Relaxed structures: amorphous Hf71Al16Ta8Zr5 oxide

A learned potential made each cell by melting and quenching, and DFT then relaxed it at 0 K.

A cell of the glass, with its volume free (Al5Hf24O67Ta3Zr2), relaxed in r2SCAN+rVV10:
101
Lattice="10.5804 0 0 0 10.5804 0 0 0 10.5804" pbc="T T T"
O 6.086 0.624 -0.001
O 6.734 4.782 0.293
O 9.854 5.887 0.379
O 3.165 6.883 0.359
Hf 0.19 10.136 0.477
O 0.809 1.442 0.786
Hf 1.541 5.677 0.757
Hf 5.016 7.749 0.835
O 7.561 7.302 0.901
O 1.149 8.458 0.944
O 8.837 3.28 1.042
Hf 2.533 2.581 1.197
Ta 5.115 4.373 1.244
O 4.607 2.497 1.647
O 0.746 3.77 1.645
O 3.175 4.556 1.58
Hf 8.412 5.278 1.6
Al 5.736 0.344 1.674
O 9.064 9.902 1.674
Zr 8.551 1.391 1.824
O 6.136 9.202 1.976
O 5.214 6.13 2.113
O 6.781 1.434 2.591
O 1.15 6.409 2.645
O 3.742 8.192 2.562
Hf 7.936 8.504 2.807
O 6.203 4.068 2.912
O 8.97 6.815 2.903
Hf 1.782 8.343 2.924
O 4.578 0.29 3.011
O 1.352 10.311 3.073
O 2.232 2.1 3.189
O 9.457 4.473 3.317
O 9.591 1.547 3.493
Hf 0.373 3.089 3.542
Hf 5.009 2.34 3.68
O 6.36 7.604 3.952
Zr 4.887 9.055 3.996
Hf 5.613 5.723 4.186
Hf 10.371 6.019 4.283
O 7.977 9.893 4.259
O 0.388 8.063 4.443
O 1.317 4.568 4.527
O 4.268 4.134 4.588
Ta 2.034 0.6 4.693
O 2.803 9.137 4.823
O 3.828 1.369 5.017
O 7.199 4.954 5.141
O 6.264 2.09 5.233
O 3.871 6.753 5.179
O 0.952 2.084 5.422
O 8.949 7.14 5.451
Hf 8.762 0.565 5.573
O 0.212 10.306 5.656
O 8.85 2.633 5.76
Hf 2.909 5.042 5.797
Al 7.261 3.348 5.906
O 5.301 9.38 5.961
Al 2.701 7.969 6.239
O 9.953 4.961 6.284
O 1.46 6.592 6.285
Ta 10.246 8.37 6.262
Hf 5.092 0.838 6.617
O 2.635 0.313 6.667
Hf 8.133 5.898 6.879
O 6.231 6.698 6.931
O 8.858 9.453 6.926
Hf 10.473 3.054 7.005
O 7.184 0.726 7.11
O 1.669 4.265 7.297
O 1.238 8.708 7.387
O 7.082 4.068 7.497
O 4.093 4.881 7.51
O 9.709 1.12 7.596
Hf 1.049 0.217 7.743
O 4.482 2.272 7.739
Al 0.531 5.716 7.804
O 9.779 7.036 7.833
O 3.562 7.965 7.796
Hf 5.581 8.363 7.84
O 4.949 10.29 8.289
O 1.217 2.119 8.443
Hf 3.079 3.305 8.625
Hf 8.22 0.035 8.726
O 10.044 4.161 8.685
Hf 5.813 5.188 8.713
O 7.74 6.05 8.87
O 7.266 8.822 8.976
O 1.321 6.456 9.278
O 5.344 7.042 9.506
Hf 2.424 8.175 9.502
O 1.609 10.066 9.523
O 9.681 9.276 9.557
Al 4.502 0.358 9.82
Hf 8.718 7.446 9.806
O 4.518 4.141 9.928
O 3.34 1.652 10.114
O 9.155 1.173 10.233
O 1.767 3.883 10.166
Hf 10.4 3.012 10.315
O 4.015 9.318 10.512

A cell of the glass, with its volume free (Al6Hf24O66Ta2Zr2), relaxed in r2SCAN+rVV10:
100
Lattice="10.5643 0 0 0 10.5643 0 0 0 10.5643" pbc="T T T"
O 10.403 3.754 0.06
O 4.13 9.125 0.209
O 6.951 5.029 0.274
Ta 0.734 9.292 0.258
O 5.489 7.055 0.442
O 9.328 9.634 0.506
Al 0.258 5.554 0.552
O 0.973 0.779 0.662
O 8.445 1.654 0.763
O 1.963 7.857 0.791
O 7.003 9.279 1.032
Hf 7.211 3.233 1.123
O 10.158 7.141 1.275
Al 8.561 7.97 1.257
O 3.814 5.314 1.411
O 3.279 2.727 1.741
O 6.333 1.376 1.885
Hf 5.13 9.453 1.897
O 1.061 5.432 2.122
Hf 5.801 5.877 2.11
Hf 8.039 0.173 2.189
Al 1.966 1.276 2.152
O 0.741 9.347 2.237
O 3.749 0.383 2.34
O 7.656 6.74 2.313
O 5.745 3.783 2.367
O 0.958 2.763 2.527
O 8.569 3.72 2.499
Hf 1.402 7.413 2.754
O 4.905 7.732 2.767
Hf 4.836 2.022 3.014
O 8.845 8.921 2.989
Hf 2.348 4.23 3.053
O 9.481 1.076 3.292
O 6.53 10.178 3.557
O 1.602 0.621 3.781
Hf 9.927 3.108 3.787
O 2.804 8.604 3.769
O 2.522 6.081 4.018
Hf 8.647 6.951 4.036
O 5.377 5.769 4.071
Hf 10.459 9.944 4.083
O 0.063 7.488 4.235
O 3.957 3.591 4.436
O 1.086 4.048 4.646
Hf 4.144 7.259 4.745
O 4.479 1.146 4.841
O 9.373 5.22 4.803
Hf 2.971 10.207 5.023
O 6.949 4.079 5.299
O 7.452 7.726 5.316
O 4.863 9.034 5.435
Al 5.323 4.592 5.456
Hf 6.862 9.618 5.465
O 8.929 10.224 5.482
O 1.129 9.489 5.567
O 9.359 2.51 5.704
Zr 0.935 5.807 5.705
Al 3.792 2.453 5.823
O 2.288 1.759 6.244
O 2.495 7.261 6.267
O 4.737 5.997 6.409
Hf 8.398 4.164 6.55
O 4.974 3.211 6.848
O 6.927 0.516 6.919
O 10.516 7.355 6.854
Hf 9.111 0.966 7.071
O 10.256 4.843 7.145
O 3.048 9.895 7.11
O 2.188 4.996 7.313
Hf 1.386 8.767 7.496
O 0.341 0.027 7.563
Al 3.445 6.223 7.564
O 8.428 8.75 7.841
O 7.805 2.829 7.927
O 7.811 5.871 7.855
Hf 2 1.18 8.092
Hf 5.957 1.934 8.239
O 4.071 1.108 8.34
Ta 9.301 7.099 8.287
O 0.14 2.345 8.356
O 3.108 7.671 8.638
Hf 0.86 4.286 8.704
O 5.877 8.277 8.672
Hf 4.326 9.652 8.851
O 8.799 0.629 9.063
O 4.448 5.487 9.128
O 0.141 8.345 9.225
O 2.403 2.871 9.327
O 6.028 0.207 9.444
Hf 6.42 6.35 9.354
O 2.048 9.972 9.409
O 10.218 5.866 9.459
Hf 7.62 9.568 9.491
O 5.509 2.935 10.03
O 8.101 7.49 10.048
O 2.01 5.315 10.185
Hf 10.078 1.835 10.265
Hf 3.75 3.813 10.44
Zr 3.518 6.944 10.528

A cell of the glass, with its volume free (Al5Hf24O65Ta3Zr), relaxed in r2SCAN+rVV10:
98
Lattice="10.5127 0 0 0 10.5127 0 0 0 10.5127" pbc="T T T"
Hf 7.737 0.741 0.139
Hf 2.859 5.055 0.098
O 8.215 4.743 0.151
O 2.733 7.083 0.224
O 4.728 5.17 0.603
O 8.922 9.534 0.645
Hf 6.502 3.894 0.689
O 0.693 0.992 0.873
O 0.081 3.678 1.024
O 1.095 9.099 1.135
O 7.697 7.402 1.237
O 4.718 8.883 1.174
Hf 9.546 5.562 1.369
O 7.823 2.345 1.455
Hf 5.401 6.946 1.46
O 3.584 0.634 1.6
O 2.951 3.641 1.616
O 1.316 5.594 1.607
O 6.963 0.008 1.947
O 6.487 5.378 2.159
Hf 1.717 7.529 2.213
O 5.515 2.895 2.262
Al 1.313 3.881 2.353
Hf 8.201 8.922 2.533
Hf 1.127 0.198 2.684
Ta 3.828 2.253 2.711
O 10.037 7.244 2.681
O 3.703 7.137 2.805
O 1.576 2.226 3.055
Hf 4.534 9.569 3.069
Hf 7.052 1.62 3.238
O 8.824 5.029 3.18
O 6.264 8.192 3.164
O 2.504 9.374 3.298
O 9.888 9.864 3.275
O 5.09 0.9 3.717
Al 7.105 5.471 3.758
O 0.705 4.457 3.935
O 8.854 1.894 4.243
O 1.479 6.973 4.306
O 7.529 10.081 4.278
O 3.728 3.056 4.387
O 6.78 3.723 4.445
O 5.304 6.001 4.538
Hf 10.049 6.123 4.587
O 7.97 6.767 4.691
O 0.762 0.826 4.759
Hf 0.122 2.791 4.913
Hf 3.42 7.041 4.934
O 4.614 8.771 4.988
Hf 9.352 10.461 5.209
Hf 4.906 4.243 5.422
Hf 6.721 8.34 5.396
O 9.423 4.33 5.794
Al 7.749 3.89 5.946
O 3.191 5.287 5.96
O 3.218 0.164 6.247
O 8.572 8.815 6.171
O 0.39 9.53 6.36
O 1.477 2.823 6.508
O 6.532 4.961 6.65
O 6.147 10.023 6.585
O 9.806 1.392 6.685
Hf 1.428 0.671 6.807
O 10.13 6.666 6.792
O 3.027 7.942 6.761
O 7.423 2.566 6.956
O 5.63 7.567 7.033
Ta 4.446 9.51 7.073
O 4.363 3.247 7.162
Al 9.945 8.398 7.295
Hf 2.582 4.151 7.56
Al 8.813 1.97 8.014
Hf 5.806 2.211 8.303
Hf 5.876 5.963 8.281
O 4.557 0.623 8.388
O 7.906 6.572 8.448
Hf 9.733 5.552 8.5
O 9.769 3.481 8.616
O 1.299 5.557 8.636
O 3.802 5.634 8.636
O 7.422 1.109 8.706
Zr 2.538 7.443 8.682
O 0.874 8.477 8.664
O 9.054 9.034 8.747
O 1.334 0.72 8.824
O 3.917 8.929 8.981
O 6.098 4.023 9.192
O 2.354 3.339 9.459
O 9.525 1.16 9.609
Ta 7.862 7.973 9.891
Hf 0.567 2.438 10.015
O 6.028 7.104 9.964
O 6.608 9.562 9.986
Hf 0.175 9.865 10.007
O 9.737 6.782 10.161
Hf 4.71 10.347 10.307
O 5.731 1.684 10.407

A cell of the glass, with its volume free (Al5Hf24O67Ta3Zr2), relaxed in r2SCAN+rVV10:
101
Lattice="10.7337 0 0 0 10.7337 0 0 0 10.7337" pbc="T T T"
Al 3.117 1.427 0.068
Hf 6.54 2.017 0.108
O 8.496 2.635 0.058
O 0.466 1.563 0.382
Hf 4.636 4.53 0.445
Hf 10.038 6.036 0.512
O 2.955 3.19 0.748
O 0.409 4.201 0.707
Hf 7.962 9.471 0.939
Ta 9.946 2.781 1.142
O 5.971 5.867 1.067
O 3.808 8.99 1.138
O 6.345 8.358 1.15
O 9.034 7.681 1.283
O 7.194 0.63 1.471
O 0.827 9.475 1.487
O 5.351 2.982 1.575
O 3.452 5.789 1.598
O 3.167 0.838 1.771
O 9.04 4.532 1.955
O 0.564 6.66 2.033
Hf 4.796 7.38 2.043
Hf 2.436 9.756 2.559
O 9.059 9.873 2.604
Al 2.048 6.023 2.781
O 9.747 2.009 2.877
Hf 3.418 2.615 2.855
O 2.905 7.776 3.028
Zr 10.184 8.178 3.074
O 2.115 4.202 3.302
Hf 7.975 0.719 3.424
O 1.933 1.518 3.843
Hf 8.25 4.568 3.784
O 6.347 5.293 3.766
O 5.494 7.838 3.88
O 1.067 9.112 4.02
O 9.042 6.397 4.057
O 6.694 10.204 4.056
O 4.483 1.267 4.281
O 7.163 2.519 4.314
O 1.399 6.249 4.533
O 4.193 3.61 4.591
O 3.837 6.168 4.607
Hf 0.086 1.973 4.73
O 3.492 9.742 4.75
O 9.318 0.545 4.98
Al 5.504 2.501 5.027
O 9.691 3.718 4.979
O 9.491 8.638 5.015
Al 2.964 0.69 5.161
Ta 5.684 6.301 5.199
Hf 2.509 7.85 5.187
Hf 2.602 4.718 5.321
Hf 5.543 9.396 5.374
O 1.205 0.486 5.841
Hf 8.733 7.05 5.979
O 6.832 7.814 5.951
O 1.307 3.239 6.062
O 7.43 5.331 6.065
Hf 10.404 9.906 6.313
O 4.322 7.842 6.437
O 6.156 0.163 6.61
O 1.209 8.525 6.606
O 4.84 5.15 6.699
O 3.354 1.208 6.844
O 10.08 1.846 6.816
O 5.846 2.645 6.806
O 10.214 5.906 6.947
Hf 10.066 3.937 7.015
O 2.303 6.047 7.036
Zr 7.925 1.368 7.109
O 9.554 8.175 7.516
O 8.785 10.412 7.577
Hf 1.41 1.643 7.656
O 8.278 3.399 7.721
Hf 6.509 4.37 7.8
Hf 4.965 1.024 8.125
Hf 4.05 6.546 8.105
Hf 0.651 7.23 8.128
O 0.565 0.001 8.363
O 0.505 3.366 8.546
O 6.17 6.241 8.46
O 4.68 9.827 8.542
O 6.92 1.314 8.87
O 2.541 7.942 8.9
Al 9.042 9.227 8.908
O 2.651 2.213 9.191
O 3.496 5.022 9.458
O 5.956 3.759 9.718
O 0.725 5.876 9.682
O 10.615 8.449 9.657
O 7.601 8.645 9.681
Hf 1.766 4.068 9.92
Ta 3.695 9.04 9.9
O 8.501 5.804 9.998
O 4.746 7.425 9.974
O 4.794 1.16 10.212
O 2.486 10.53 10.207
Hf 6.867 6.898 10.261
O 9.162 10.449 10.324
Hf 0.428 10.323 10.422

A cell of the glass, with its volume free (Al6Hf24O66Ta2Zr2), relaxed in r2SCAN+rVV10:
100
Lattice="10.795 0 0 0 10.795 0 0 0 10.795" pbc="T T T"
O 1.197 2.539 0.031
Hf 2.575 3.953 0.072
O 9.794 1.037 0.249
O 9.157 3.925 0.329
Hf 4.126 7.765 0.437
Hf 8.313 10.481 0.372
O 3.43 5.834 0.608
O 3.937 9.825 0.666
O 0.989 5.104 0.984
Hf 0.725 8.334 0.964
O 1.372 10.333 1.065
Hf 9.82 5.671 1.234
O 6.6 4.289 1.437
O 9.645 9.26 1.457
Hf 9.518 2.446 1.723
O 5.654 7.349 1.696
O 4.456 1.269 1.752
O 7.759 1.597 1.891
O 2.632 7.993 1.976
O 2.838 3.697 2.142
O 7.231 9.86 2.075
Hf 2.37 5.864 2.379
O 8.27 6.501 2.488
O 0.327 7.015 2.545
Zr 2.971 10.155 2.509
Hf 6.256 5.783 2.684
Hf 6.184 0.679 2.766
O 10.576 1.265 2.849
Al 3.69 2.413 2.928
O 9.783 4.154 2.922
Hf 8.419 8.432 2.85
O 4.307 5.449 3.168
O 4.78 9.859 3.292
O 2.596 1.167 3.537
O 1.465 9.608 3.904
O 5.152 2.421 3.957
O 2.377 6.593 4.323
Hf 0.734 0.808 4.421
O 9.642 8.427 4.428
Al 10.166 4.229 4.635
O 7.194 8.389 4.603
O 6.619 0.35 4.653
Hf 0.768 7.776 4.691
O 6.316 5.552 4.772
O 0.396 2.822 5.054
Hf 4.098 5.736 5.138
Hf 5.473 9.337 5.112
O 0.026 5.805 5.238
O 9.997 0.202 5.517
O 4.46 7.68 5.603
Hf 5.603 1.762 5.836
Al 8.522 8.247 5.796
O 4.302 0.126 5.858
O 2.939 4.356 5.916
O 8.987 4.129 6.039
O 8.708 6.65 6.469
O 0.535 8.688 6.488
O 1.62 1.125 6.718
Hf 7.122 5.344 6.652
Al 0.635 2.669 6.786
O 6.468 3.384 6.892
Al 10.095 5.506 6.903
O 7.091 0.998 7.062
O 5.014 5.46 7.128
O 5.928 9.113 7.069
O 4.163 2.198 7.263
O 8.545 9.182 7.286
O 0.634 4.324 7.427
Al 2.268 4.989 7.395
Zr 10.016 10.596 7.409
Ta 3.253 0.332 7.519
O 2.66 6.7 7.559
Hf 4.819 7.502 7.73
O 3.02 9.262 7.651
O 10.157 1.945 7.752
Hf 8.178 2.513 7.934
O 6.833 6.906 8.027
O 10.53 6.742 8.206
Hf 1.364 8.086 8.301
O 8.32 4.665 8.435
Hf 4.882 3.666 8.525
Hf 6.867 10.219 8.485
O 4.957 0.199 8.559
O 8.559 0.525 8.913
O 2.967 4.337 8.856
Hf 8.633 7.191 9.033
O 0.389 9.929 8.996
O 2.671 0.706 9.372
O 6.839 2.768 9.453
O 4.968 8.193 9.528
O 5.665 5.116 9.707
O 8.03 8.94 9.835
O 2.031 8 10.215
O 4.228 2.74 10.305
Hf 0.866 0.675 10.358
Ta 7.235 4.43 10.444
O 6.448 0.164 10.523
Hf 4.512 0.703 10.49
O 8.034 6.162 10.65
O 10.217 7.208 10.732

A cell of the glass, with its volume free (Al5Hf24O65Ta3Zr), relaxed in r2SCAN+rVV10:
98
Lattice="10.6653 0 0 0 10.6653 0 0 0 10.6653" pbc="T T T"
O 0.279 0.958 0.085
O 3.759 2.484 0.15
O 1.063 3.447 0.217
O 8.228 8.061 0.191
O 3.434 9.85 0.285
Ta 10.082 7.719 0.433
O 1.659 7.813 0.354
O 5.804 8.13 0.414
O 6.155 0.474 0.586
Hf 1.506 9.993 0.633
Hf 4.994 4.379 0.651
O 3.021 4.84 0.692
O 6.656 3.189 0.972
O 8.535 5.42 1.04
Al 9.522 0.578 1.11
Hf 3.846 7.781 1.133
Hf 7.011 6.736 1.514
Hf 4.447 0.536 1.564
O 9.943 9.653 1.665
Hf 2.317 3.212 1.8
O 5.026 6.12 1.786
O 2.47 1.052 1.954
Hf 8.353 3.771 2.211
O 10.005 7.243 2.219
O 8.967 1.731 2.274
O 4.586 9.27 2.417
O 4.344 3.186 2.496
O 1.646 9.472 2.564
O 2.818 7.178 2.82
O 7.421 8.089 2.894
O 0.841 2.39 3.117
O 7.125 5.258 3.148
O 5.156 0.728 3.526
O 2.157 4.522 3.55
O 9.819 4.469 3.495
Hf 9.375 8.772 3.476
Hf 1.546 0.525 3.795
O 7.326 2.725 3.797
Al 1.857 8.247 3.879
Hf 5.964 9.175 3.898
O 7.803 10.157 4.002
O 10.311 0.047 4.078
Hf 5.405 2.654 4.134
Hf 3.517 5.998 4.289
Hf 8.661 1.221 4.371
O 5.237 7.173 4.356
Ta 0.557 3.779 4.472
O 0.208 8.089 4.563
O 4.85 4.511 5.006
Hf 6.663 5.87 5.019
O 2.222 9.71 5.024
O 2.025 1.888 5.34
O 2.417 7.158 5.366
O 7.98 7.339 5.383
O 9.863 2.603 5.46
O 5.788 9.481 5.797
O 5.358 2.171 6.118
O 0.959 4.607 6.102
O 7.272 4.271 6.17
O 7.783 1.206 6.269
Hf 1.174 8.664 6.511
O 9.919 9.413 6.74
Zr 5.776 0.315 6.988
Hf 8.572 2.954 7.026
O 5.385 5.958 7.038
O 10.53 6.958 7.135
Hf 8.727 7.781 7.149
Ta 2.329 1.519 7.181
Hf 5.333 3.945 7.29
O 3.789 0.446 7.457
O 1.08 0.099 7.559
O 3.405 3.182 7.554
Al 0.426 5.365 7.579
O 9.716 4.357 8.117
O 2.109 8.242 8.124
O 7.719 6.499 8.351
O 9.424 1.771 8.53
O 5.768 8.737 8.49
O 8.245 9.288 8.459
Hf 9.878 10.461 8.531
O 1.312 2.47 8.615
O 7.09 3.391 8.586
O 1.76 5.492 8.746
O 6.465 0.686 8.81
Hf 5.588 6.812 8.847
O 4.681 4.488 9.222
Al 2.171 7.109 9.386
Hf 2.685 3.784 9.487
Hf 8.458 5.099 9.676
Al 10.604 2.523 9.842
O 10.12 6.305 9.872
O 3.845 6.99 9.878
O 0.039 9.222 9.893
Hf 6.847 9.531 10.001
Hf 7.298 1.953 10.139
O 8.486 0.281 10.406
O 6.5 5.646 10.368
O 9.029 3.154 10.609
